Relaxed structures from a DFT study of interstitial O near the interface of amorphous HfO2 on amorphous In3GaZn2O8

They can include metastable forms and reference structures, such as a clean host or a free molecule. Learned potentials proposed many of the starting structures, and made any amorphous part.

A periodic cell (Ga10Hf40In30O161Zn20, charge +2), relaxed in r2SCAN:
261
Lattice="11 0 0 0 11 0 0 0 26.6804" pbc="T T T"
O 4.356 5.739 0.329
In 1.715 9.244 0.257
O 5.058 0.016 0.519
Ga 0.844 4.079 0.74
O 3.467 8.26 0.721
In 9.634 1.828 0.945
O 10.504 5.387 0.906
Zn 5.03 1.885 1.075
O 0.391 7.786 1.134
O 7.004 5.319 1.427
Zn 6.909 7.405 1.435
O 7.412 9.629 1.481
O 8.849 7.339 1.606
In 9.625 9.381 1.782
O 0.592 2.606 1.921
O 0.696 10.213 1.903
In 1.886 0.946 1.967
O 1.941 5.061 1.967
In 4.83 9.511 1.951
In 3.646 6.512 2.098
Zn 7.194 0.433 2.175
In 8.883 5.244 2.335
O 3.565 2.153 2.434
Zn 5.904 4.127 2.42
Ga 0.726 6.451 2.409
O 9.21 0.391 2.459
O 6.425 2.285 2.467
O 9.143 3.181 2.754
O 5.374 7.62 2.754
O 3.114 10.409 2.953
Zn 3.015 3.807 3.27
O 2.106 7.337 3.308
O 4.592 5.024 3.458
O 5.771 10.733 3.499
O 10.498 5.91 3.659
In 1.517 9.246 3.704
Zn 4.216 0.857 3.857
Zn 7.723 2.429 3.926
O 10.254 9.081 3.894
In 10.995 3.355 3.973
O 7.885 5.609 4.241
O 0.674 1.251 4.285
In 9.92 0.117 4.495
In 5.749 6.578 4.636
In 9.215 7.366 4.633
O 1.841 3.963 4.759
O 7.975 0.681 4.899
O 7.263 8.087 4.878
In 6.6 9.938 5.27
O 3.493 1.309 5.536
O 7.011 3.094 5.646
O 9.776 3.657 5.62
O 3.818 6.933 5.683
Ga 8.072 4.631 5.848
O 1.808 9.358 5.779
In 1.526 1.003 6.237
In 2.583 5.28 6.172
O 6.301 5.513 6.336
O 4.738 9.703 6.358
Ga 3.319 8.491 6.523
O 10.582 10.997 6.527
O 9.884 7.82 6.551
Zn 5.455 3.589 6.834
In 7.61 1.411 6.872
Ga 4.276 0.407 6.963
Zn 0.229 9.139 6.966
O 7.417 10.35 7.177
O 5.58 1.591 7.452
O 3.787 4.244 7.468
O 8.776 5.167 7.537
O 0.994 5.481 7.466
In 10.609 3.899 7.608
O 2.73 0.257 7.935
O 0.818 2.165 7.931
Ga 9.127 6.936 7.929
O 9.057 2.286 8.009
Zn 6.208 6.104 8.119
O 2.793 8.085 8.255
In 10.261 0.577 8.587
O 6.234 4.138 8.738
O 7.517 7.464 8.724
Zn 1.452 6.693 8.947
O 0.415 9.746 8.868
In 6.943 9.521 8.992
Zn 2.128 1.9 9.339
O 10.397 6.96 9.282
Zn 5.475 1.358 9.471
In 8.009 3.509 9.511
In 4.245 4.446 9.537
In 2.564 9.765 9.533
O 5.051 10.432 9.566
O 8.95 10.015 9.671
O 5.221 6.44 9.808
O 7.298 1.58 9.934
O 3.954 2.424 9.88
O 10.017 4.149 9.853
O 2.599 5.626 10.23
Ga 10.461 8.759 10.243
O 10.23 1.234 10.592
O 2.225 0.434 10.733
O 1.313 8.003 10.701
Ga 9.806 5.869 10.781
In 6.963 7.001 11.003
In 3.706 7.188 11.097
O 6.63 9.046 11.107
In 8.379 0.403 11.218
O 1.612 2.931 11.187
O 7.99 5.149 11.154
O 9.117 7.593 11.308
O 3.542 9.169 11.528
Ga 5.165 10.114 11.559
In 10.586 3.019 11.665
Zn 0.677 0.361 11.823
In 3.551 1.9 11.926
O 10.747 9.655 12.031
O 4.025 4.066 12.096
In 2.009 4.763 12.114
O 5.443 0.888 12.182
O 10.827 5.191 12.195
O 8.32 2.464 12.424
O 5.342 6.777 12.516
In 1.336 8.357 12.781
Zn 8.023 4.5 12.992
O 8.045 10.528 13.024
In 9.116 8.701 13.114
O 10.828 1.501 13.169
O 2.557 6.581 13.184
Ga 4.899 5.138 13.278
O 2.626 0.987 13.571
O 5.25 9.877 13.634
O 8.07 2.044 13.715
O 6.364 4.211 13.793
O 10.72 7.485 13.869
O 1.22 3.906 13.961
O 7.703 7.502 13.976
Zn 5.892 8.066 13.963
Hf 6.433 0.481 14.205
Zn 3.442 10.363 14.333
O 9.223 4.624 14.446
Hf 0.012 5.585 14.427
Zn 9.701 0.863 14.626
Hf 1.238 1.998 14.727
O 2.238 8.797 14.653
O 4.288 5.316 15.035
O 5.2 1.955 15.078
O 0.457 0.003 15.376
Hf 3.139 7.025 15.365
O 8.134 0.271 15.461
Zn 8.292 6.703 15.585
O 4.907 8.011 15.646
O 10.455 2.458 15.667
Hf 5.818 3.9 15.756
O 1.502 5.925 15.862
O 2.487 2.418 16.239
O 5.875 10.794 16.164
O 10.012 5.959 16.296
O 3.103 10.759 16.268
O 7.495 2.759 16.357
O 6.986 5.415 16.401
Hf 9.248 3.866 16.462
Hf 1.352 9.762 16.672
Hf 4.364 1.225 16.849
O 7.654 7.958 17.019
Hf 5.824 8.956 17.188
Hf 7.807 0.902 17.349
O 2.517 7.873 17.274
O 4.699 3.411 17.356
O 10.817 8.312 17.363
O 0.148 4.113 17.609
Hf 0.665 6.443 17.689
O 9.507 10.691 17.697
Hf 2.029 3.334 17.936
O 9.262 2.092 18.242
O 8.622 4.639 18.244
O 5.959 1.27 18.327
Hf 9.055 8.81 18.334
Hf 7.055 6.044 18.356
O 5.32 7.392 18.406
O 4.503 9.91 18.506
O 7.238 10.024 18.514
O 1.306 10.679 18.467
O 3.377 1.887 18.675
O 2.204 5.2 18.722
O 0.911 2.135 19.136
Hf 10.502 0.564 19.253
O 6 4.821 19.372
Hf 3.609 8.157 19.365
Hf 5.251 2.994 19.452
Hf 10.076 3.679 19.455
O 10.684 5.876 19.507
O 8.348 7.188 19.48
O 1.491 7.715 19.718
O 10.026 9.47 20.002
Hf 5.915 10.699 20.04
Hf 2.521 0.673 20.091
O 6.847 2.443 20.507
O 4.537 1.042 20.726
O 9.84 1.944 20.718
O 8.739 4.499 20.749
Hf 1.541 5.784 20.653
O 3.633 6.591 20.657
O 2.731 9.7 20.722
O 5.097 9.038 20.899
O 0.655 0.176 21.011
O 0.515 3.992 21.037
O 4.288 3.69 21.136
Hf 9.301 6.354 21.144
Hf 0.714 9.07 21.195
O 7.356 10.666 21.376
O 2.314 1.919 21.717
O 0.113 6.98 21.881
Hf 7.504 3.483 22.005
Hf 0.338 2.139 22.092
O 8.035 7.618 22.089
Hf 4.409 5.49 22.212
O 6.422 5.199 22.384
O 2.274 5.638 22.542
Hf 3.919 9.126 22.588
Hf 4.161 2.148 22.655
Hf 8.217 9.531 22.663
O 1.975 8.559 22.82
O 10.23 9.402 22.797
O 4.205 0.026 23.109
O 8.866 5.369 23.091
O 6.201 2.356 23.261
O 8.9 2.61 23.295
O 4.819 7.363 23.274
O 4.046 4.05 23.622
O 0.613 0.668 23.727
O 0.447 3.248 23.817
Hf 7.263 6.586 23.799
Hf 1.36 6.865 23.832
O 7.278 8.647 24.262
O 8.617 10.917 24.266
Hf 9.734 4.196 24.547
O 3.222 1.83 24.557
Hf 7.523 1.705 24.692
Hf 10.514 10.246 24.691
O 6.137 0.18 24.926
O 10.938 5.902 24.906
O 3.751 9.191 24.854
O 5.764 5.786 24.996
O 2.811 6.298 25.058
O 0.587 8.495 25.239
Hf 4.13 0.111 25.256
Hf 1.186 1.889 25.271
O 8.068 3.492 25.526
O 8.402 6.263 25.5
Hf 3.872 4.31 25.594
Hf 4.494 7.374 25.586
Hf 7.289 9.872 26.056
O 10.847 0.564 26.205
O 10.619 3.118 26.202
O 9.293 9.14 26.221
O 5.31 3.146 26.348
O 2.188 3.495 26.293
Zn 6.78 4.695 26.301
Hf 10.035 7.099 26.349
O 2.387 0.302 26.509
O 6.046 8.288 26.56
O 7.918 0.937 26.672

A periodic cell (Ga10Hf40In30O161Zn20, charge +2), relaxed in r2SCAN:
261
Lattice="11 0 0 0 11 0 0 0 26.6804" pbc="T T T"
O 7.916 0.945 0.003
O 4.351 5.739 0.337
In 1.717 9.245 0.259
O 5.054 0.025 0.533
Ga 0.842 4.082 0.741
O 3.467 8.261 0.732
O 10.503 5.388 0.918
In 9.636 1.832 0.952
Zn 5.028 1.893 1.085
O 0.394 7.785 1.141
O 7.001 5.314 1.434
Zn 6.908 7.402 1.435
O 7.412 9.634 1.48
O 8.849 7.338 1.625
In 9.62 9.385 1.786
O 0.582 2.614 1.923
O 0.697 10.214 1.904
In 1.88 0.951 1.977
O 1.939 5.056 1.979
In 4.842 9.511 1.957
In 3.646 6.515 2.107
Zn 7.192 0.445 2.163
In 8.876 5.242 2.343
O 3.559 2.156 2.44
Zn 5.9 4.134 2.436
Ga 0.721 6.447 2.414
O 9.204 0.398 2.469
O 6.411 2.29 2.504
O 9.133 3.183 2.788
O 5.376 7.617 2.762
O 3.121 10.414 2.957
Zn 3.012 3.809 3.276
O 2.101 7.327 3.322
O 4.589 5.028 3.481
O 5.79 10.731 3.51
O 10.496 5.899 3.67
In 1.522 9.244 3.698
Zn 4.237 0.859 3.847
O 10.255 9.091 3.894
Zn 7.709 2.419 3.965
In 10.994 3.379 3.978
O 0.679 1.264 4.254
O 7.873 5.607 4.259
In 9.918 0.133 4.492
In 5.76 6.584 4.649
In 9.215 7.374 4.627
O 1.852 3.947 4.785
O 7.265 8.092 4.892
O 7.99 0.712 4.959
In 6.624 9.955 5.285
O 3.527 1.323 5.532
O 9.79 3.674 5.647
O 7.03 3.091 5.715
O 3.842 6.95 5.689
O 1.836 9.364 5.767
Ga 8.085 4.642 5.869
In 1.547 1.059 6.187
In 2.62 5.293 6.165
O 6.283 5.503 6.37
O 4.755 9.723 6.377
O 10.626 0.019 6.503
O 9.882 7.871 6.53
Ga 3.339 8.506 6.529
Zn 5.48 3.628 6.852
Zn 0.259 9.147 6.936
Ga 4.269 0.413 6.973
In 7.617 1.427 6.979
O 7.431 10.358 7.181
O 1.027 5.564 7.43
O 5.524 1.64 7.498
O 3.808 4.256 7.493
O 8.776 5.248 7.515
In 10.651 3.994 7.621
O 2.725 0.259 7.939
O 0.873 2.233 7.854
Ga 9.127 7.008 7.923
O 9.148 2.363 8.015
Zn 6.266 6.101 8.156
O 2.817 8.111 8.264
In 10.329 0.593 8.536
O 7.519 7.533 8.727
O 6.28 4.09 8.818
O 0.421 9.746 8.835
Zn 1.447 6.748 8.941
In 7.037 9.621 9.052
Zn 2.165 1.883 9.249
O 10.405 7.048 9.261
O 7.479 1.388 9.36
Zn 5.595 1.509 9.478
In 2.505 9.763 9.547
In 8.098 3.579 9.643
In 4.256 4.471 9.563
O 8.996 10.091 9.745
O 5.171 10.557 9.653
O 10.13 4.296 9.759
O 5.239 6.442 9.817
O 3.977 2.413 9.856
O 2.6 5.678 10.211
Ga 10.445 8.823 10.256
O 10.423 1.226 10.489
O 2.242 0.467 10.725
O 1.286 8.07 10.722
Ga 9.839 5.96 10.774
In 6.988 7.038 10.988
O 1.648 3.038 11.098
O 8.044 5.29 11.127
In 3.725 7.182 11.125
In 8.478 0.677 11.192
O 6.685 9.057 11.181
O 9.157 7.691 11.316
O 6.265 1.698 11.419
O 3.554 9.171 11.462
Ga 5.173 10.044 11.519
In 10.629 3.059 11.565
O 8.543 2.785 11.655
Zn 0.694 0.386 11.842
In 3.374 1.991 11.882
O 4.027 4.11 12.047
In 2.002 4.843 12.108
O 10.748 9.716 12.088
O 5.348 0.968 12.221
O 10.865 5.273 12.174
O 5.386 6.773 12.529
In 1.264 8.35 12.813
Zn 8.047 4.207 12.878
O 7.999 10.798 12.995
O 10.81 1.543 13.143
O 2.594 6.639 13.147
In 9.057 8.857 13.074
Ga 4.972 5.105 13.251
O 2.611 1.029 13.557
O 5.184 9.948 13.571
O 6.387 4.086 13.756
O 1.219 3.94 13.931
O 10.64 7.513 13.874
Zn 5.827 8.096 13.95
O 7.683 7.778 14.088
Hf 6.42 0.411 14.34
Zn 3.356 10.397 14.345
O 9.183 4.593 14.393
Hf 10.945 5.604 14.385
O 2.233 8.787 14.65
Zn 9.797 0.733 14.698
Hf 1.181 2.051 14.708
O 4.322 5.315 14.988
O 5.215 1.915 15.073
Hf 3.134 7.015 15.349
O 0.508 10.972 15.374
O 8.135 0.321 15.45
Zn 8.282 6.748 15.552
O 4.889 8.028 15.639
O 10.421 2.438 15.659
Hf 5.833 3.896 15.752
O 1.474 5.937 15.807
O 2.472 2.405 16.225
O 5.85 10.742 16.173
O 7.494 2.754 16.324
O 9.982 5.958 16.255
O 3.115 10.736 16.287
Hf 9.231 3.878 16.43
O 6.994 5.419 16.363
Hf 1.36 9.749 16.688
Hf 4.343 1.218 16.86
O 7.646 7.925 17.061
Hf 5.821 8.914 17.216
O 4.702 3.393 17.329
O 2.505 7.844 17.261
Hf 7.823 0.911 17.366
O 10.808 8.294 17.373
O 0.135 4.115 17.582
Hf 0.651 6.422 17.657
O 9.512 10.681 17.69
Hf 2.01 3.322 17.924
O 8.621 4.633 18.223
O 5.957 1.266 18.313
O 9.241 2.078 18.265
Hf 7.087 6.015 18.347
Hf 9.054 8.802 18.348
O 5.299 7.367 18.407
O 4.506 9.895 18.522
O 7.239 10.024 18.514
O 1.306 10.674 18.481
O 3.37 1.887 18.672
O 2.192 5.191 18.703
O 0.894 2.137 19.127
Hf 10.497 0.56 19.261
O 5.985 4.818 19.348
Hf 5.254 2.998 19.448
Hf 10.061 3.68 19.443
Hf 3.609 8.147 19.382
O 10.685 5.876 19.498
O 8.344 7.181 19.495
O 1.501 7.721 19.732
O 10.023 9.472 20.011
Hf 5.91 10.693 20.044
Hf 2.517 0.67 20.097
O 6.841 2.434 20.505
Hf 1.536 5.782 20.643
O 4.53 1.032 20.726
O 9.836 1.946 20.723
O 8.729 4.5 20.741
O 3.632 6.571 20.654
O 2.731 9.703 20.739
O 5.094 9.028 20.909
O 0.652 0.179 21.017
O 0.505 3.994 21.033
O 4.297 3.683 21.139
Hf 9.302 6.348 21.148
Hf 0.716 9.068 21.203
O 7.352 10.656 21.38
O 2.312 1.923 21.717
O 0.114 6.979 21.881
Hf 7.502 3.475 22.001
Hf 0.334 2.145 22.092
O 8.039 7.613 22.098
Hf 4.407 5.485 22.216
O 6.421 5.193 22.388
O 2.269 5.633 22.538
Hf 3.917 9.128 22.599
Hf 4.161 2.144 22.657
Hf 8.216 9.526 22.67
O 1.974 8.556 22.83
O 10.229 9.401 22.805
O 4.208 0.027 23.119
O 8.866 5.365 23.094
O 6.2 2.352 23.264
O 8.898 2.607 23.297
O 4.811 7.36 23.28
O 4.043 4.047 23.626
O 0.612 0.669 23.732
O 0.445 3.25 23.82
Hf 7.264 6.58 23.803
Hf 1.359 6.857 23.83
O 7.275 8.642 24.269
O 8.614 10.913 24.276
Hf 9.732 4.196 24.549
O 3.221 1.83 24.562
Hf 7.522 1.706 24.696
Hf 10.515 10.246 24.696
O 6.136 0.181 24.938
O 10.938 5.902 24.913
O 3.749 9.193 24.864
O 5.762 5.785 25.003
O 2.81 6.294 25.06
O 0.585 8.494 25.245
Hf 4.13 0.114 25.266
Hf 1.184 1.89 25.275
O 8.065 3.494 25.527
O 8.403 6.263 25.508
Hf 3.871 4.31 25.598
Hf 4.491 7.373 25.591
Hf 7.29 9.87 26.06
O 10.844 0.566 26.21
O 10.616 3.122 26.206
O 9.294 9.138 26.229
O 2.187 3.497 26.297
Zn 6.778 4.693 26.306
O 5.309 3.147 26.356
Hf 10.036 7.099 26.356
O 2.384 0.306 26.515
O 6.042 8.289 26.566

A periodic cell (Ga10Hf40In30O161Zn20, charge +2), relaxed in r2SCAN:
261
Lattice="11 0 0 0 11 0 0 0 26.6804" pbc="T T T"
O 4.348 5.741 0.332
In 1.71 9.246 0.262
O 5.055 0.019 0.521
Ga 0.84 4.081 0.745
O 3.462 8.262 0.723
In 9.633 1.831 0.946
O 10.501 5.39 0.913
Zn 5.02 1.889 1.074
O 0.383 7.789 1.139
O 6.997 5.32 1.427
Zn 6.901 7.405 1.442
O 7.41 9.629 1.483
O 8.841 7.34 1.611
In 9.621 9.383 1.784
O 0.583 2.609 1.924
O 0.691 10.217 1.905
In 1.879 0.95 1.972
O 1.934 5.061 1.978
In 4.824 9.51 1.951
In 3.641 6.513 2.103
Zn 7.188 0.438 2.159
In 8.876 5.248 2.338
O 3.558 2.158 2.434
Zn 5.897 4.128 2.42
Ga 0.717 6.452 2.417
O 9.205 0.396 2.461
O 6.418 2.285 2.466
O 9.136 3.186 2.757
O 5.369 7.621 2.765
O 3.11 10.413 2.953
Zn 3.005 3.808 3.281
O 2.099 7.341 3.307
O 4.586 5.022 3.461
O 5.769 10.734 3.495
O 10.489 5.905 3.671
In 1.512 9.251 3.707
Zn 4.213 0.861 3.853
Zn 7.719 2.418 3.922
O 10.242 9.081 3.892
In 10.982 3.357 3.985
O 7.871 5.609 4.244
O 0.672 1.25 4.28
In 9.918 0.117 4.501
In 9.209 7.368 4.649
In 5.736 6.565 4.654
O 1.834 3.948 4.776
O 7.971 0.677 4.902
O 7.248 8.071 4.918
In 6.593 9.937 5.264
O 3.489 1.329 5.528
O 6.997 3.082 5.643
O 9.748 3.591 5.636
O 3.807 6.913 5.691
Ga 8.065 4.619 5.837
O 1.812 9.354 5.776
In 1.511 1.056 6.239
In 2.582 5.255 6.202
O 6.271 5.466 6.352
O 4.728 9.704 6.353
O 10.58 0.021 6.534
O 9.891 7.872 6.547
Ga 3.314 8.48 6.52
Ga 4.261 0.412 6.946
In 7.62 1.423 6.873
Zn 5.466 3.572 6.858
Zn 0.249 9.168 6.975
O 7.409 10.362 7.168
O 5.578 1.578 7.463
O 3.798 4.218 7.496
O 8.786 5.234 7.462
O 0.987 5.455 7.482
In 10.544 3.907 7.649
O 2.716 0.284 7.923
O 0.789 2.183 7.944
Ga 9.131 6.978 7.917
O 9.003 2.284 8.09
Zn 6.287 6.036 8.151
O 2.78 8.084 8.252
In 10.247 0.575 8.602
O 7.511 7.481 8.713
O 6.281 4.081 8.8
Zn 1.446 6.686 8.948
O 0.428 9.757 8.878
In 6.925 9.539 8.969
Zn 2.131 1.91 9.324
O 10.394 6.96 9.273
Zn 5.46 1.317 9.473
In 2.571 9.774 9.517
In 4.269 4.438 9.565
O 4.984 10.4 9.553
In 7.972 3.37 9.736
O 8.958 9.963 9.651
O 9.979 4.158 9.84
O 5.226 6.431 9.799
O 3.963 2.411 9.884
O 7.273 1.403 10.013
O 2.603 5.624 10.225
Ga 10.47 8.746 10.248
O 10.21 1.189 10.608
O 2.233 0.437 10.73
O 1.294 7.998 10.707
Ga 9.791 5.873 10.773
In 6.959 7.037 10.981
In 3.711 7.175 11.095
O 6.611 9.08 11.073
O 1.615 2.945 11.159
O 7.977 5.228 11.151
In 8.421 0.23 11.286
O 9.132 7.614 11.309
O 3.514 9.153 11.539
In 10.588 3.02 11.628
Ga 5.125 10.102 11.555
Zn 0.677 0.344 11.8
In 3.521 1.909 11.923
O 4.022 4.07 12.088
In 1.998 4.774 12.111
O 10.729 9.659 12.06
O 5.388 0.861 12.203
O 8.413 2.924 12.187
O 10.829 5.204 12.193
O 5.343 6.775 12.51
In 1.349 8.359 12.78
O 8.183 1.75 12.927
O 10.892 1.531 13.148
Zn 7.985 4.696 13.059
O 7.957 10.322 13.093
O 2.57 6.585 13.182
In 9.143 8.605 13.169
Ga 4.896 5.134 13.281
O 2.643 0.989 13.582
O 5.232 9.847 13.642
O 6.351 4.19 13.811
O 7.702 7.345 13.944
O 10.759 7.467 13.899
O 1.239 3.904 13.967
Zn 5.921 8.041 13.972
Hf 6.399 0.466 14.164
Zn 3.434 10.356 14.336
Hf 0.026 5.556 14.443
Zn 9.686 0.935 14.517
O 9.225 4.619 14.488
Hf 1.249 1.979 14.74
O 2.237 8.794 14.661
O 4.285 5.321 15.035
O 5.214 1.954 15.086
O 0.484 0.015 15.372
O 8.122 0.44 15.368
Hf 3.147 7.026 15.37
O 10.437 2.455 15.642
Zn 8.301 6.686 15.622
O 4.922 8.007 15.648
Hf 5.815 3.91 15.776
O 1.516 5.92 15.873
O 5.908 10.789 16.146
O 2.498 2.409 16.246
O 10.032 5.971 16.318
O 3.129 10.746 16.272
O 7.491 2.809 16.376
O 6.954 5.444 16.427
Hf 9.255 3.872 16.488
Hf 1.355 9.776 16.657
Hf 4.37 1.22 16.848
O 7.666 7.986 16.996
Hf 5.829 8.967 17.187
Hf 7.81 0.926 17.303
O 2.534 7.867 17.284
O 4.675 3.427 17.368
O 10.83 8.328 17.358
O 0.163 4.1 17.605
Hf 0.679 6.461 17.693
O 9.498 10.708 17.661
Hf 2.053 3.339 17.939
O 9.27 2.111 18.219
O 5.97 1.282 18.308
O 8.633 4.662 18.26
Hf 9.059 8.827 18.321
Hf 7.05 6.052 18.376
O 5.333 7.404 18.417
O 4.511 9.921 18.506
O 7.243 10.035 18.509
O 1.307 10.692 18.458
O 3.386 1.88 18.675
O 2.209 5.205 18.732
O 0.923 2.143 19.139
Hf 10.506 0.573 19.232
O 6.006 4.82 19.389
Hf 3.611 8.165 19.36
Hf 5.252 2.992 19.453
Hf 10.087 3.687 19.458
O 10.691 5.877 19.505
O 8.357 7.207 19.477
O 1.487 7.72 19.716
O 10.032 9.495 19.983
Hf 5.926 10.71 20.035
Hf 2.522 0.676 20.088
O 6.85 2.435 20.504
O 4.542 1.048 20.725
O 9.843 1.948 20.704
Hf 1.543 5.79 20.655
O 3.634 6.604 20.66
O 2.73 9.702 20.717
O 8.747 4.502 20.758
O 5.102 9.053 20.901
O 0.654 0.183 21.004
O 0.518 3.997 21.043
O 4.288 3.692 21.135
Hf 9.3 6.36 21.144
Hf 0.712 9.079 21.19
O 7.361 10.672 21.378
O 2.315 1.92 21.718
O 0.11 6.987 21.878
Hf 7.501 3.482 22
Hf 0.338 2.138 22.087
O 8.03 7.62 22.089
Hf 4.408 5.494 22.212
O 6.421 5.199 22.386
O 2.274 5.645 22.544
Hf 3.92 9.129 22.585
Hf 4.16 2.15 22.655
Hf 8.213 9.533 22.665
O 1.972 8.565 22.816
O 10.226 9.408 22.792
O 4.201 0.029 23.11
O 8.867 5.378 23.096
O 6.2 2.357 23.26
O 8.898 2.611 23.29
O 4.818 7.365 23.273
O 4.044 4.054 23.622
O 0.612 0.67 23.726
O 0.445 3.247 23.815
Hf 7.261 6.586 23.8
Hf 1.358 6.872 23.832
O 7.274 8.648 24.266
O 8.614 10.918 24.269
Hf 9.734 4.197 24.543
O 3.221 1.834 24.559
Hf 7.521 1.707 24.691
Hf 10.513 10.249 24.69
O 6.135 0.182 24.928
O 10.935 5.906 24.907
O 3.75 9.192 24.853
O 5.761 5.789 24.999
O 2.807 6.303 25.059
O 0.585 8.499 25.24
Hf 4.127 0.112 25.257
Hf 1.184 1.893 25.271
O 8.066 3.494 25.522
O 8.396 6.266 25.506
Hf 3.869 4.313 25.595
Hf 4.49 7.377 25.587
Hf 7.287 9.872 26.056
O 10.843 0.567 26.202
O 10.617 3.123 26.203
O 9.291 9.141 26.222
O 5.308 3.15 26.349
O 2.184 3.499 26.296
Zn 6.78 4.697 26.3
Hf 10.03 7.1 26.351
O 2.383 0.303 26.51
O 6.041 8.291 26.567
O 7.914 0.939 26.675
